Relaxed structures from a DFT study of these cases:
- bulk polar (Pca21) HfO2; stress-free
- bulk hcp Ru; stress-free
- a shorted capacitor of polar (Pca21) HfO2 (111) between Ru(0001) electrodes; 4 cation planes thick, hcp Ru strained to fit the film, abrupt single-domain model

They can include metastable forms, forms that only their symmetry keeps from distorting, and reference structures, such as a clean host or a free molecule. Many lattices were held, and may come from another functional. Learned potentials proposed many of the starting structures, and made any amorphous part.

A periodic stack of film and electrode (16 Hf, 32 O and 42 Ru atoms), relaxed in r2SCAN+rVV10 with its third lattice vector free:
90
Lattice="-3.4706 6.1986 0 -7.2375 0 0 -2.671 0.6741 24.9467" pbc="T T T"
Hf -8.915 3.215 0.159
O -3.506 1.984 0.484
O -9.012 5.373 0.924
O -6.91 2.932 0.958
O -0.664 0.422 1.705
O -4.568 3.76 1.894
O -6.802 6.188 2.047
O -9.093 3.204 2.267
O -5.472 1.174 2.735
Hf -3.559 2.035 2.745
Hf -7.275 2.091 2.875
Hf -8.639 5.269 2.972
Hf -5.149 5.33 3.069
O -6.913 4.089 3.477
O -1.778 1.21 3.805
O -3.207 5.093 3.872
O -4.136 2.561 4.614
O -8.003 5.879 4.867
O -6.82 2.073 5.022
O -5.317 5.324 5.212
O -8.948 3.277 5.632
Hf -7.006 4.127 5.675
Hf -3.522 4.192 5.803
Hf -1.389 1.164 5.898
Hf -5.138 1.237 6.03
O -10.348 6.184 6.447
O -5.264 3.324 6.747
O -3.195 1.095 6.83
O -7.681 4.794 7.428
O -7.939 1.788 7.805
O -3.103 4.165 7.931
O -5.307 1.276 8.215
O -5.142 5.486 8.479
Hf -10.486 6.238 8.655
Hf -7.001 6.265 8.746
Hf -4.83 3.289 8.825
Hf -8.639 3.35 8.857
O -3.05 2.099 9.393
O -6.715 3.61 9.5
O -8.77 5.369 9.553
Ru -7.57 0.659 11.549
Ru -2.429 2.368 11.467
Ru -6.885 3.33 11.534
Ru -4.937 1.556 11.6
Ru -4.357 4.266 11.571
Ru -8.991 5.161 11.576
Ru -6.329 5.999 11.622
Ru -1.841 0.966 13.629
Ru -6.489 1.833 13.607
Ru -3.87 2.743 13.602
Ru -8.515 3.604 13.558
Ru -5.889 4.491 13.631
Ru -10.543 5.406 13.633
Ru -7.912 6.27 13.63
Ru -7.541 0.67 15.733
Ru -4.932 1.558 15.716
Ru -9.562 2.453 15.71
Ru -6.971 3.325 15.706
Ru -4.351 4.215 15.721
Ru -8.981 5.086 15.716
Ru -6.374 5.978 15.725
Ru -6.465 1.84 17.843
Ru -8.508 3.606 17.849
Ru -9.094 0.946 17.864
Ru -3.883 2.726 17.863
Ru -5.896 4.503 17.872
Ru -10.534 5.367 17.87
Ru -7.918 6.267 17.875
Ru -7.52 0.672 19.949
Ru -6.959 3.322 19.947
Ru -4.94 1.542 20.005
Ru -9.57 2.442 19.95
Ru -4.375 4.189 20
Ru -8.958 5.083 19.982
Ru -6.379 5.982 20.029
Ru -8.989 1.036 21.995
Ru -6.468 1.812 21.981
Ru -3.864 2.666 22.018
Ru -8.474 3.606 21.956
Ru -10.505 5.354 21.957
Ru -5.946 4.486 22.07
Ru -7.99 6.236 22.096
O -10.49 5.127 23.924
O -8.28 1.76 24.135
O -3.756 2.288 24.062
O -5.974 4.836 24.187
O -8.143 5.98 24.524
Hf -6.205 6.84 24.801
Hf -7.839 3.851 24.861
Hf -10.004 6.856 24.895
